Relaxed point defects in CdZn2Se3 (Cc)

Each is one defect in a periodic cell, named by the atoms that it adds and removes. Nearby atoms may have rearranged, and its site needn't be the most stable one. Unless it was free, the lattice is the bulk crystal's, which may come from another functional.

Li in place of one Zn atom (Cd16LiSe48Zn31, charge -1), relaxed in r2SCAN+rVV10:
96
Lattice="4.6385 0 -13.3384 -14.1674 0 -0.0128 -7.0837 12.3156 -0.0064" pbc="T T T"
Cd -13.059 7.207 -13.352
Cd -9.522 1.069 -13.3
Zn -6.005 3.022 -13.317
Zn 1.075 3.014 -13.305
Zn -2.454 5.136 -13.331
Zn -9.52 5.164 -13.311
Cd -5.992 7.231 -13.342
Zn -9.52 9.198 -13.336
Zn -2.44 9.177 -13.323
Zn -13.079 11.288 -13.344
Zn -5.976 11.311 -13.338
Se -5.905 2.935 -10.866
Se 1.165 2.914 -10.9
Se -9.637 5.165 -10.91
Se -2.548 5.16 -10.883
Se -9.428 9.118 -10.884
Se -2.356 9.087 -10.872
Se -13.173 11.292 -10.899
Se -6.079 11.315 -10.893
Se -9.465 1.174 -10.716
Se -2.415 1.153 -10.731
Se -13.004 7.306 -10.733
Se -5.926 7.316 -10.723
Zn -7.183 1 -10.021
Zn -0.082 1.046 -10.041
Zn -3.616 3.146 -10.003
Li -10.722 3.155 -9.975
Cd -0.042 5.046 -10.042
Cd -7.197 5.092 -10.037
Zn -10.656 7.163 -10.045
Zn -3.612 7.183 -10.003
Zn -14.228 9.274 -10.012
Zn -7.135 9.306 -10.008
Cd -10.702 11.244 -10.024
Cd -3.57 11.287 -10.046
Se -7.247 1.011 -7.554
Se -0.155 1.003 -7.57
Se -10.79 7.166 -7.575
Se -3.7 7.167 -7.552
Se -14.138 9.382 -7.551
Se -10.575 3.242 -7.507
Se -3.501 3.225 -7.543
Se -7.052 9.376 -7.545
Se -14.145 5.002 -7.414
Se -7.077 4.992 -7.402
Se -17.717 11.167 -7.418
Se -10.623 11.161 -7.398
Cd -11.826 1.112 -6.705
Cd -4.769 1.072 -6.694
Zn -1.201 3.023 -6.678
Zn -11.816 5.116 -6.652
Zn -4.767 5.136 -6.68
Cd -15.376 7.212 -6.706
Cd -8.31 7.213 -6.705
Zn -11.841 9.172 -6.684
Zn -4.755 9.193 -6.672
Zn -15.399 11.301 -6.691
Zn -8.297 11.304 -6.685
Zn -8.334 3.026 -6.642
Se -8.206 2.938 -4.185
Se -1.124 2.939 -4.215
Se -11.957 5.171 -4.203
Se -4.859 5.157 -4.225
Se -11.755 9.104 -4.22
Se -4.673 9.094 -4.208
Se -15.493 11.317 -4.231
Se -8.408 11.313 -4.232
Se -11.794 1.156 -4.065
Se -4.693 1.169 -4.067
Se -15.329 7.325 -4.078
Se -8.245 7.318 -4.071
Cd -13.006 11.26 -3.365
Zn -9.476 1.028 -3.33
Zn -2.375 1.028 -3.326
Zn -13.004 3.141 -3.322
Zn -5.921 3.144 -3.326
Cd -9.47 5.092 -3.349
Cd -2.376 5.092 -3.34
Zn -13.012 7.196 -3.334
Zn -5.928 7.18 -3.331
Zn -16.549 9.3 -3.336
Zn -9.464 9.299 -3.331
Cd -5.927 11.249 -3.347
Se -9.574 1.005 -0.88
Se -2.469 1.013 -0.888
Se -12.927 3.229 -0.873
Se -5.843 3.227 -0.882
Se -13.105 7.188 -0.897
Se -6.021 7.161 -0.882
Se -16.456 9.377 -0.879
Se -9.372 9.381 -0.874
Se -16.483 4.989 -0.74
Se -9.412 5.002 -0.723
Se -20.033 11.154 -0.742
Se -12.937 11.173 -0.742
Cd -7.087 1.077 -0.013

Li in place of one Zn atom (Cd16LiSe48Zn31, charge +1), relaxed in r2SCAN+rVV10:
96
Lattice="4.6385 0 -13.3384 -14.1674 0 -0.0128 -7.0837 12.3156 -0.0064" pbc="T T T"
Zn -5.997 3.003 -13.343
Zn -9.51 5.183 -13.31
Zn -2.438 5.172 -13.337
Cd -6.011 7.22 -13.333
Zn -9.576 9.204 -13.316
Zn -2.472 9.204 -13.298
Se 1.489 2.558 -10.955
Se -5.875 2.997 -10.866
Se -2.498 5.192 -10.874
Se -9.586 5.283 -10.908
Se -9.479 9.161 -10.869
Se -6.224 11.163 -10.941
Se -13.18 11.304 -10.893
Se -10.489 1.498 -10.814
Se -12.976 7.372 -10.765
Se -2.373 9.179 -10.836
Se -2.358 1.224 -10.727
Se -5.886 7.279 -10.713
Zn -0.082 0.86 -9.981
Zn -3.572 3.197 -9.954
Cd -7.187 5.124 -9.952
Zn -10.648 7.236 -9.99
Zn -3.585 7.238 -9.955
Zn -7.204 9.17 -9.964
Zn -14.258 9.301 -9.954
Cd -3.802 11.241 -10.001
Cd -10.66 11.31 -10.012
Cd -0.119 5.348 -9.851
Zn -6.652 1.028 -9.798
Li -10.783 3.677 -9.633
Se -7.344 1.022 -7.534
Se -0.145 0.983 -7.548
Se -3.52 3.232 -7.513
Se -10.807 7.169 -7.537
Se -3.683 7.182 -7.515
Se -7.067 9.349 -7.528
Se -14.138 9.36 -7.522
Se -17.744 11.175 -7.41
Se -10.645 11.194 -7.393
Se -10.576 3.239 -7.303
Se -14.112 4.958 -7.334
Se -7.061 5.01 -7.344
Cd -4.821 1.087 -6.682
Zn -1.231 2.983 -6.65
Zn -11.831 9.195 -6.656
Zn -15.43 11.245 -6.675
Zn -8.309 11.277 -6.688
Cd -11.849 1.081 -6.61
Zn -4.75 5.165 -6.626
Cd -15.371 7.194 -6.645
Cd -8.333 7.215 -6.647
Zn -4.778 9.194 -6.634
Zn -8.307 3.094 -6.536
Zn -11.79 5.151 -6.522
Se -1.129 2.925 -4.2
Se -4.856 5.167 -4.179
Se -11.762 9.107 -4.209
Se -4.704 9.122 -4.177
Se -15.521 11.308 -4.236
Se -8.406 11.272 -4.244
Se -4.738 1.166 -4.079
Se -8.184 2.929 -4.107
Se -11.978 5.176 -4.1
Se -11.812 1.132 -3.988
Se -15.344 7.317 -4.034
Se -8.26 7.29 -4.031
Zn -2.402 0.985 -3.441
Cd -13.034 11.252 -3.384
Zn -9.483 1.015 -3.325
Zn -13.017 3.119 -3.281
Zn -5.894 3.151 -3.272
Cd -9.472 5.074 -3.293
Cd -2.373 5.075 -3.317
Zn -13.027 7.227 -3.3
Zn -5.937 7.193 -3.326
Zn -16.578 9.299 -3.329
Zn -9.473 9.273 -3.326
Cd -5.969 11.246 -3.256
Se -2.564 0.921 -1.01
Se -9.563 1.002 -0.869
Se -13.125 7.211 -0.866
Se -6.044 7.202 -0.868
Se -16.508 9.383 -0.871
Se -9.383 9.354 -0.873
Se -12.942 3.22 -0.814
Se -5.82 3.236 -0.814
Se -12.997 11.158 -0.764
Se -16.473 4.973 -0.703
Se -9.404 4.994 -0.668
Se -20.095 11.233 -0.631
Zn -3.508 2.948 -0.101
Cd -17.725 7.193 -0.055
Cd -14.322 1.129 -0.031
Cd -7.079 1.065 -0.013
Zn -10.683 11.236 -0.046
Zn -17.738 11.318 -0.029

Cu in place of one Cd atom (Cd15CuSe48Zn32, charge -1), relaxed in r2SCAN+rVV10:
96
Lattice="4.6385 0 -13.3384 -14.1674 0 -0.0128 -7.0837 12.3156 -0.0064" pbc="T T T"
Zn -9.518 9.192 -13.341
Se -9.455 1.17 -10.937
Se -5.901 2.926 -10.889
Se 1.201 2.932 -10.87
Se -9.63 5.144 -10.904
Se -2.548 5.148 -10.891
Se -9.433 9.093 -10.876
Se -2.354 9.105 -10.878
Se -13.177 11.314 -10.904
Se -6.074 11.312 -10.894
Se -2.377 1.156 -10.726
Se -13.009 7.315 -10.738
Se -5.924 7.316 -10.731
Cd -3.555 11.329 -10.072
Zn -7.217 1.021 -10.045
Zn -0.053 1.016 -10
Zn -10.639 3.072 -10.04
Zn -3.621 3.128 -10.002
Cd -7.148 5.081 -10.039
Cd -0.058 5.078 -10.018
Zn -10.685 7.163 -10.019
Zn -3.595 7.186 -10.014
Zn -14.232 9.298 -10.015
Zn -7.133 9.308 -9.998
Cd -10.7 11.25 -10.026
Se -7.248 1.009 -7.574
Se -10.59 3.212 -7.563
Se -10.792 7.155 -7.557
Se -3.706 7.174 -7.554
Se -0.166 1.005 -7.545
Se -3.51 3.222 -7.538
Se -14.133 9.379 -7.549
Se -7.054 9.384 -7.534
Se -14.167 4.998 -7.398
Se -7.083 5.001 -7.404
Se -17.706 11.163 -7.442
Se -10.623 11.157 -7.394
Cd -11.843 1.062 -6.683
Cd -4.772 1.067 -6.664
Zn -8.307 3.017 -6.663
Zn -11.844 5.118 -6.658
Zn -4.764 5.144 -6.672
Cd -15.39 7.227 -6.686
Cd -8.306 7.223 -6.681
Zn -11.843 9.175 -6.655
Zn -15.395 11.304 -6.691
Zn -1.219 3.018 -6.631
Zn -4.757 9.201 -6.649
Zn -8.306 11.298 -6.641
Se -8.202 2.932 -4.205
Se -1.119 2.924 -4.184
Se -11.952 5.13 -4.206
Se -4.86 5.152 -4.216
Se -11.749 9.088 -4.199
Se -4.675 9.118 -4.189
Se -15.477 11.308 -4.235
Se -8.396 11.313 -4.199
Se -11.784 1.154 -4.065
Se -15.328 7.315 -4.062
Se -8.241 7.311 -4.057
Se -4.67 1.159 -4.036
Zn -9.467 1.015 -3.337
Zn -5.912 3.128 -3.306
Cd -9.465 5.085 -3.342
Cd -2.371 5.076 -3.336
Zn -13.003 7.168 -3.333
Zn -5.914 7.184 -3.326
Zn -16.545 9.3 -3.32
Zn -9.453 9.299 -3.308
Cd -12.996 11.257 -3.346
Zn -2.353 1.017 -3.226
Zn -13.005 3.114 -3.243
Cd -5.927 11.266 -3.245
Se -9.568 1.003 -0.892
Se -5.806 3.224 -0.855
Se -13.112 7.151 -0.885
Se -6.031 7.192 -0.88
Se -16.462 9.398 -0.869
Se -9.368 9.384 -0.862
Se -2.291 1.011 -0.802
Se -13.017 3.067 -0.811
Se -16.484 5.006 -0.729
Se -9.421 4.98 -0.72
Se -12.917 11.17 -0.725
Se -20.123 11.333 -0.659
Cu -14.166 1.077 -0.018
Cd -7.089 1.071 -0.019
Zn -10.716 2.999 -0.024
Zn -3.479 2.97 -0.006
Zn -14.14 5.074 -0.028
Zn -7.089 5.145 -0.014
Cd -17.705 7.225 -0.032
Cd -10.619 7.227 -0.025
Zn -7.041 9.269 -0.014
Zn -17.79 11.306 -0.034
Zn -10.571 11.365 -0.021

Cu in place of one Cd atom (Cd15CuSe48Zn32, atomic moments summing to 0.8 μB), relaxed in r2SCAN+rVV10:
96
Lattice="4.6385 0 -13.3384 -14.1674 0 -0.0128 -7.0837 12.3156 -0.0064" pbc="T T T"
Zn -6.022 2.991 -13.345
Zn 1.144 2.979 -13.331
Zn -9.53 5.082 -13.342
Zn -9.521 9.186 -13.34
Zn -5.944 11.348 -13.342
Se -9.435 1.213 -10.949
Se -5.875 2.941 -10.885
Se 1.193 2.935 -10.864
Se -9.625 5.165 -10.891
Se -2.546 5.159 -10.896
Se -9.43 9.093 -10.875
Se -2.341 9.116 -10.895
Se -13.165 11.314 -10.912
Se -6.076 11.322 -10.887
Se -2.378 1.16 -10.728
Se -13.006 7.313 -10.745
Se -5.92 7.323 -10.735
Zn -7.171 1.027 -10.072
Cd -3.561 11.317 -10.099
Zn -0.063 1.024 -9.986
Zn -10.661 3.119 -10.037
Zn -3.597 3.138 -9.988
Cd -7.139 5.091 -10.034
Cd -0.063 5.09 -10.011
Zn -10.692 7.176 -10.004
Zn -3.594 7.192 -10.019
Zn -14.216 9.298 -10.022
Zn -7.138 9.302 -9.988
Cd -10.69 11.253 -10.022
Se -7.244 1.007 -7.607
Se -10.58 3.204 -7.568
Se -3.7 7.18 -7.564
Se -14.129 9.382 -7.56
Se -0.171 1.008 -7.536
Se -3.509 3.224 -7.53
Se -10.796 7.146 -7.544
Se -7.055 9.387 -7.533
Se -17.694 11.186 -7.471
Se -14.166 4.998 -7.393
Se -7.076 5.008 -7.409
Se -10.627 11.158 -7.395
Cd -11.853 1.066 -6.688
Cd -4.773 1.069 -6.676
Zn -8.284 3.014 -6.691
Zn -11.846 5.105 -6.652
Zn -4.76 5.15 -6.68
Cd -15.386 7.232 -6.694
Cd -8.308 7.224 -6.685
Zn -11.845 9.176 -6.661
Zn -4.752 9.209 -6.678
Zn -15.384 11.306 -6.703
Zn -1.22 3.023 -6.631
Zn -8.312 11.298 -6.65
Se -15.469 11.317 -4.254
Se -8.19 2.933 -4.231
Se -1.131 2.926 -4.177
Se -11.957 5.105 -4.183
Se -4.857 5.155 -4.228
Se -11.75 9.079 -4.205
Se -4.665 9.123 -4.215
Se -8.404 11.308 -4.205
Se -11.773 1.147 -4.066
Se -15.326 7.321 -4.071
Se -8.236 7.315 -4.063
Se -4.674 1.156 -4.048
Zn -9.447 1.022 -3.352
Cd -9.449 5.082 -3.366
Cd -12.99 11.252 -3.353
Zn -2.361 1.01 -3.256
Zn -13.024 3.079 -3.257
Zn -5.903 3.13 -3.322
Cd -2.377 5.093 -3.34
Zn -13.007 7.163 -3.342
Zn -5.907 7.184 -3.347
Zn -16.536 9.312 -3.346
Zn -9.46 9.292 -3.314
Cd -5.93 11.256 -3.288
Se -9.556 0.998 -0.902
Se -5.806 3.224 -0.867
Se -13.116 7.131 -0.888
Se -6.032 7.198 -0.897
Se -16.461 9.397 -0.888
Se -9.379 9.385 -0.865
Se -2.301 1.016 -0.814
Se -13.006 3.058 -0.771
Se -16.491 5 -0.732
Se -9.423 4.982 -0.738
Se -12.914 11.163 -0.729
Se -20.109 11.328 -0.681
Cu -14.164 1.064 -0.018
Cd -7.078 1.07 -0.017
Zn -7.085 5.146 -0.015
Cd -17.706 7.229 -0.036
Cd -10.627 7.222 -0.02
Zn -7.067 9.254 -0.024
Zn -17.767 11.304 -0.033

Tl in place of one Zn atom (Cd8Se24TlZn15, charge +1), relaxed in r2SCAN+rVV10:
48
Lattice="-5.8611 6.1578 6.666 -5.8611 -6.1578 6.666 8.3063 6.1578 6.6788" pbc="T T T"
Se 0.154 0.975 2.526
Cd -1.21 -1.137 3.346
Se -4.601 -2.915 5.806
Se -4.793 1.039 5.769
Se -4.623 4.984 5.913
Se -1.099 -1.158 5.953
Se -1.053 3.223 5.981
Se 2.441 5.015 5.959
Cd -2.341 1.018 6.692
Zn 1.304 3.028 6.739
Zn 4.761 5.143 6.675
Zn -2.347 5.193 6.706
Se -2.227 -3.222 9.142
Se -5.847 -0.803 9.06
Se -5.754 2.946 9.116
Se -2.394 5.151 9.142
Se 4.651 5.164 9.123
Se 1.334 2.937 9.175
Se -2.24 1.198 9.297
Se 1.26 7.329 9.274
Tl -6.979 -3.011 9.982
Cd -3.369 -1.043 10.015
Zn 0.072 1.033 10.02
Zn -7.055 1.109 10.045
Zn 3.618 3.147 10.028
Zn -3.481 3.155 10.019
Cd 0.093 5.095 9.988
Zn 3.555 7.146 10.015
Zn -3.404 7.172 10.047
Se -7.117 1.017 12.471
Se -0.037 1.007 12.464
Se -3.412 3.245 12.463
Se -3.572 7.171 12.473
Se 0.154 9.403 12.472
Se 0.122 5.015 12.617
Cd 2.469 1.06 13.218
Cd -4.624 1.083 13.32
Zn -1.112 3.034 13.26
Zn -4.643 5.156 13.347
Zn 2.443 5.168 13.269
Cd -1.076 7.247 13.309
Zn 2.433 9.196 13.342
Zn -8.178 3.028 13.355
Se -1.167 2.95 15.734
Se -4.764 5.164 15.79
Se -1.031 7.341 15.937
Cd -2.293 5.165 16.647
Zn -5.796 3.146 16.688

Tl in place of one Zn atom (Cd8Se24TlZn15, charge -1), relaxed in r2SCAN+rVV10:
48
Lattice="-5.8611 6.1578 6.666 -5.8611 -6.1578 6.666 8.3063 6.1578 6.6788" pbc="T T T"
Se 0.014 1.163 2.656
Cd -1.1 -1.12 3.293
Zn -1.268 3.055 3.526
Se -4.19 1.819 5.375
Se -4.605 -2.756 5.807
Se -1.075 -1.229 5.927
Se -4.74 5.244 5.946
Se -1.005 3.227 5.972
Se 2.538 4.991 6.035
Zn -5.801 3.121 6.606
Zn -2.419 5.105 6.639
Cd -5.878 -4.824 6.689
Zn -2.391 -3.143 6.695
Cd -2.175 0.975 6.747
Zn 1.286 3.045 6.732
Zn 4.866 5.083 6.704
Se -5.784 2.851 9.071
Se -2.509 5.128 9.09
Se 4.713 5.108 9.137
Se -2.22 -3.263 9.165
Se 1.354 2.884 9.177
Se -2.269 1.086 9.345
Se 1.31 7.258 9.286
Se -5.978 -1.122 9.484
Zn 3.683 7.208 9.831
Cd 0.008 5.038 9.854
Zn 0.082 0.973 10.015
Zn -3.513 3.091 9.975
Zn -3.518 7.157 10.024
Cd -3.469 -1.143 10.088
Zn -7.015 0.96 10.087
Zn 3.653 3.088 10.084
Se -3.523 3.13 12.423
Se -0.147 4.927 12.416
Se -7.187 1.001 12.524
Se -0.021 0.959 12.451
Se -3.639 7.151 12.469
Se 0.182 9.3 12.464
Zn -1.207 2.963 13.175
Cd -4.7 0.98 13.327
Zn -4.638 5.092 13.345
Cd -1.141 7.155 13.298
Tl 2.349 5.96 13.405
Se -0.966 2.983 15.587
Se -4.711 5.108 15.794
Se -1.003 7.291 15.928
Zn -5.769 3.086 16.67
Cd -2.193 5.04 16.665

Tl in place of one Zn atom (Cd16Se48TlZn31, atomic moments summing to 0.7 μB), relaxed in r2SCAN+rVV10:
96
Lattice="4.6385 0 -13.3384 -14.1674 0 -0.0128 -7.0837 12.3156 -0.0064" pbc="T T T"
Zn -5.991 3.025 -13.313
Zn -9.539 9.212 -13.349
Zn -2.455 9.158 -13.322
Zn -13.084 11.285 -13.347
Se 0.801 2.911 -11.043
Se -9.456 5.409 -11.012
Se -5.905 2.925 -10.86
Se -2.611 5.168 -10.901
Se -2.351 9.071 -10.876
Se -9.434 9.166 -10.895
Se -13.191 11.273 -10.906
Se -6.088 11.316 -10.909
Se -9.392 1.019 -10.793
Se -2.48 1.137 -10.73
Se -13.003 7.31 -10.746
Se -5.923 7.36 -10.736
Zn -0.178 0.948 -10.02
Zn -7.117 0.99 -9.987
Zn -3.616 3.146 -9.984
Cd -7.065 5.109 -9.991
Cd -0.139 5.139 -10.031
Zn -3.628 7.197 -10.007
Zn -10.68 7.259 -10.028
Zn -14.245 9.274 -10.005
Zn -7.157 9.318 -10.006
Cd -10.748 11.24 -10.004
Cd -3.615 11.21 -10.012
Tl -10.833 3.247 -9.922
Se -0.165 1.006 -7.569
Se -10.789 7.171 -7.576
Se -3.705 7.166 -7.564
Se -14.148 9.378 -7.551
Se -7.059 9.379 -7.551
Se -7.231 0.997 -7.542
Se -3.497 3.23 -7.535
Se -14.135 5 -7.423
Se -7.075 5.001 -7.375
Se -17.714 11.154 -7.404
Se -10.625 11.159 -7.394
Se -10.563 3.214 -7.134
Cd -4.745 1.072 -6.686
Zn -1.198 3.034 -6.675
Zn -4.751 5.144 -6.672
Cd -15.387 7.207 -6.713
Cd -8.313 7.229 -6.682
Zn -11.858 9.185 -6.68
Zn -4.773 9.175 -6.669
Zn -15.396 11.295 -6.669
Zn -8.306 11.299 -6.683
Cd -11.889 1.011 -6.611
Zn -8.217 3.006 -6.563
Zn -11.853 5.195 -6.59
Se -1.11 2.942 -4.217
Se -11.967 5.199 -4.16
Se -4.839 5.157 -4.224
Se -11.744 9.124 -4.231
Se -4.675 9.075 -4.218
Se -15.496 11.312 -4.222
Se -8.4 11.304 -4.236
Se -4.682 1.168 -4.071
Se -8.19 2.928 -4.133
Se -15.328 7.327 -4.093
Se -8.244 7.307 -4.062
Se -11.795 1.139 -3.995
Zn -2.361 1.021 -3.355
Cd -2.354 5.098 -3.351
Zn -13.016 7.241 -3.356
Cd -13.006 11.267 -3.373
Zn -9.465 1.013 -3.301
Zn -13.001 3.15 -3.317
Zn -5.892 3.147 -3.346
Cd -9.47 5.087 -3.346
Zn -5.925 7.166 -3.334
Zn -16.559 9.29 -3.345
Zn -9.457 9.291 -3.33
Cd -5.926 11.215 -3.344
Se -9.579 1.003 -0.859
Se -2.465 1.001 -0.912
Se -12.918 3.232 -0.865
Se -5.876 3.231 -0.916
Se -13.105 7.229 -0.931
Se -6.03 7.152 -0.888
Se -16.466 9.377 -0.89
Se -9.377 9.382 -0.877
Se -12.946 11.18 -0.751
Se -16.483 4.999 -0.741
Se -9.43 5.006 -0.723
Se -20.031 11.117 -0.745
Cd -14.146 1.044 -0.061
Zn -3.585 3.008 -0.112
Zn -14.145 5.191 -0.09
Cd -7.087 1.076 -0.013
Zn -7.111 5.138 -0.011
Cd -17.714 7.221 -0.032
Cd -10.644 7.234 -0.016
Zn -10.628 11.306 -0.022

As in place of one Se atom (AsCd8Se23Zn16, charge +3), relaxed in r2SCAN+rVV10:
48
Lattice="-5.8611 6.1578 6.666 -5.8611 -6.1578 6.666 8.3063 6.1578 6.6788" pbc="T T T"
Se 0.19 0.958 2.56
Cd -1.189 -1.171 3.367
As -2.44 3.527 5.38
Se -4.539 -2.973 5.82
Se -4.99 0.837 5.874
Se 2.401 5.019 5.905
Se -1.107 -0.961 5.961
Se -4.589 4.68 5.982
Cd -5.794 -5.078 6.615
Cd -2.498 1.159 6.642
Zn -2.254 -2.933 6.721
Zn -5.898 -1.192 6.732
Zn 4.701 5.117 6.709
Zn -2.338 5.666 6.813
Zn 1.796 2.976 6.918
Se -2.152 -3.224 9.136
Se -2.307 5.11 9.125
Se 4.68 5.167 9.141
Se -5.845 -0.979 9.17
Se -2.183 1.206 9.238
Se -5.772 2.888 9.164
Se 1.358 2.938 9.243
Se 1.385 7.376 9.293
Zn -6.716 -3.122 9.422
Cd -3.315 -1.044 9.939
Zn -7.029 0.994 10.013
Zn 0.112 0.966 9.969
Zn -3.488 3.106 9.956
Cd 0.196 5.177 10.016
Zn -3.34 7.174 9.969
Zn 3.665 3.157 10.06
Zn 0.102 9.273 10.061
Zn 3.613 7.069 10.171
Se -7.06 1.24 12.431
Se -3.467 3.215 12.412
Se -3.576 7.14 12.415
Se 0.028 0.902 12.454
Se 0.091 9.379 12.497
Se 0.103 4.937 12.666
Zn -1.144 2.955 12.753
Zn -4.649 5.163 13.343
Cd -1.094 7.175 13.315
Cd -4.615 1.057 13.376
Zn 2.266 8.958 13.447
Se -4.717 5.106 15.777
Se -1.002 7.341 15.942
Se -0.805 2.966 16.455
Cd -2.304 5.249 16.65

As in place of one Se atom (AsCd8Se23Zn16, charge +2, atomic moments summing to 0.6 μB), relaxed in r2SCAN+rVV10:
48
Lattice="-5.8611 6.1578 6.666 -5.8611 -6.1578 6.666 8.3063 6.1578 6.6788" pbc="T T T"
Se 0.181 1.042 2.633
Cd -1.172 -1.117 3.339
As -1.895 3.181 5.306
Se -4.587 -2.929 5.832
Se -1.104 -1.196 5.949
Se -4.929 0.966 5.905
Se 2.372 5 5.9
Se -4.833 5.058 6.043
Cd -2.37 0.96 6.606
Zn -2.469 5.236 6.566
Zn 4.679 5.129 6.706
Zn 1.762 2.941 6.889
Se -2.314 5.095 9.027
Se -5.828 -0.882 9.128
Se -5.766 2.934 9.138
Se -2.155 -3.239 9.152
Se -2.177 1.206 9.211
Se 1.354 2.946 9.226
Se 4.67 5.185 9.151
Se 1.405 7.392 9.291
Zn -6.565 -3.008 9.72
Cd -3.312 -1.035 9.926
Zn -3.474 3.138 9.932
Zn -3.332 7.122 9.939
Zn 0.108 0.973 9.986
Zn -7.028 1.068 10.036
Cd 0.156 5.192 9.958
Zn 3.665 3.156 10.067
Zn 3.643 7.119 10.19
Se -3.516 3.197 12.401
Se -3.585 7.097 12.409
Se -7.143 1.02 12.459
Se -0.085 0.972 12.464
Se 0.073 9.391 12.493
Se 0.103 4.992 12.623
Zn -1.196 3.037 12.757
Cd -1.106 7.206 13.331
Cd -4.688 1.037 13.368
Cd 2.372 1.178 13.359
Zn -8.165 3.015 13.385
Zn -4.673 5.13 13.365
Zn 2.418 5.067 13.371
Zn 2.332 9.168 13.387
Se -4.679 5.128 15.794
Se -1.012 7.343 15.947
Se -0.761 2.991 16.555
Zn -5.749 3.14 16.717
Cd -2.263 5.223 16.774

As in place of one Se atom (AsCd16Se47Zn32, charge -1), relaxed in r2SCAN+rVV10:
96
Lattice="4.6385 0 -13.3384 -14.1674 0 -0.0128 -7.0837 12.3156 -0.0064" pbc="T T T"
Cd -2.455 1.078 -13.341
Zn -5.986 3.031 -13.309
Zn 1.096 3.027 -13.314
Zn -9.522 5.148 -13.345
Zn -2.456 5.141 -13.336
Cd -13.072 7.22 -13.344
Cd -5.992 7.219 -13.343
Zn -9.523 9.194 -13.314
Zn -2.439 9.179 -13.307
Zn -13.077 11.301 -13.338
Zn -5.985 11.304 -13.335
Se -5.899 2.941 -10.856
Se 1.197 2.928 -10.88
Se -9.636 5.164 -10.917
Se -2.536 5.15 -10.883
Se -9.428 9.102 -10.865
Se -2.354 9.098 -10.855
Se -13.173 11.307 -10.889
Se -6.079 11.316 -10.883
Se -9.462 1.169 -10.745
Se -2.382 1.161 -10.721
Se -13.007 7.307 -10.724
Se -5.93 7.307 -10.723
Zn -7.16 1.018 -9.982
Zn -0.056 1.032 -9.977
Zn -3.605 3.139 -9.98
Cd -7.185 5.088 -9.991
Cd -0.046 5.063 -9.99
Zn -10.678 7.173 -9.991
Zn -3.607 7.172 -10
Zn -14.224 9.288 -9.988
Zn -7.133 9.297 -9.981
Cd -10.691 11.254 -10.017
Cd -3.589 11.279 -9.987
Zn -10.687 3.151 -9.908
As -10.594 3.257 -7.551
Se -10.808 7.194 -7.554
Se -3.703 7.171 -7.555
Se -7.241 1.015 -7.546
Se -0.157 0.996 -7.536
Se -3.5 3.229 -7.531
Se -14.134 9.393 -7.54
Se -7.063 9.37 -7.53
Se -14.173 5.031 -7.388
Se -7.062 4.996 -7.381
Se -17.727 11.156 -7.387
Se -10.626 11.177 -7.398
Cd -4.771 1.079 -6.69
Cd -11.783 1.176 -6.74
Zn -8.403 3.036 -6.695
Zn -1.194 3.03 -6.678
Zn -11.812 5.083 -6.698
Zn -4.76 5.147 -6.68
Cd -15.392 7.239 -6.695
Cd -8.329 7.195 -6.711
Zn -11.839 9.2 -6.675
Zn -4.763 9.187 -6.667
Zn -15.404 11.31 -6.697
Zn -8.306 11.306 -6.686
Se -8.198 2.926 -4.21
Se -1.116 2.932 -4.212
Se -4.859 5.145 -4.222
Se -11.971 5.172 -4.222
Se -11.756 9.1 -4.213
Se -4.672 9.082 -4.204
Se -15.497 11.321 -4.233
Se -8.411 11.295 -4.228
Se -11.796 1.137 -4.074
Se -4.699 1.16 -4.063
Se -15.331 7.331 -4.067
Se -8.254 7.296 -4.076
Cd -9.488 5.06 -3.383
Cd -2.368 5.09 -3.358
Cd -5.922 11.246 -3.355
Cd -13.015 11.255 -3.363
Zn -9.485 1.036 -3.343
Zn -2.375 1.016 -3.345
Zn -12.979 3.127 -3.343
Zn -5.933 3.133 -3.32
Zn -13.01 7.18 -3.334
Zn -5.935 7.166 -3.345
Zn -16.55 9.309 -3.327
Zn -9.463 9.276 -3.328
Se -9.574 1.011 -0.881
Se -2.478 1.011 -0.89
Se -12.908 3.228 -0.879
Se -5.832 3.227 -0.865
Se -13.111 7.183 -0.887
Se -6.026 7.164 -0.886
Se -16.455 9.383 -0.866
Se -9.371 9.378 -0.866
Se -16.485 5.005 -0.742
Se -9.408 5.003 -0.742
Se -20.031 11.15 -0.739
Se -12.946 11.172 -0.732
Cd -14.159 1.069 -0.013

Na in place of one Cd atom (Cd7NaSe24Zn16, charge +1), relaxed in r2SCAN+rVV10:
48
Lattice="-5.8611 6.1578 6.666 -5.8611 -6.1578 6.666 8.3063 6.1578 6.6788" pbc="T T T"
Se 0.087 1.183 2.587
Cd -1.083 -1.027 3.259
Zn -1.001 3.125 3.465
Se -4.607 -2.934 5.797
Se -4.748 1.199 5.761
Se -1.149 -1.168 5.886
Se -1.031 3.222 5.887
Se 2.496 4.97 5.918
Zn -5.621 -0.898 6.614
Zn 4.801 4.865 6.645
Zn -2.378 -3.116 6.664
Cd -2.288 1.035 6.711
Zn 1.315 2.981 6.712
Zn -1.8 5.248 6.851
Se -2.198 -3.264 9.101
Se -5.905 -1.012 9.085
Se -5.725 2.939 9.078
Se 4.725 5.126 9.075
Se -2.45 5.17 9.127
Se 1.388 2.853 9.157
Se -2.116 1.09 9.348
Se 1.317 7.185 9.287
Zn 0.253 0.819 9.884
Zn -6.958 1.012 9.932
Zn -3.413 3.059 9.891
Cd -3.422 -1.115 9.954
Cd 0.061 4.964 9.977
Zn 3.646 7.122 9.984
Zn -3.519 7.239 10.02
Zn 0.073 9.165 9.973
Zn 3.687 3.151 10.068
Se 0.527 0.362 12.334
Se -7.055 1.076 12.408
Se -3.4 3.179 12.384
Se 0.032 9.061 12.426
Se -3.571 7.103 12.462
Se 0.231 4.9 12.614
Se 2.723 11.705 12.702
Zn -4.714 5.091 13.212
Cd -4.567 1.022 13.343
Zn 2.279 9.302 13.295
Cd -1.151 6.999 13.455
Zn -1.443 3.553 13.66
Na 1.446 2.469 13.805
Se -4.671 4.945 15.642
Se -0.977 2.997 15.945
Se -1.011 7.256 16.041
Cd -2.336 5.125 16.867
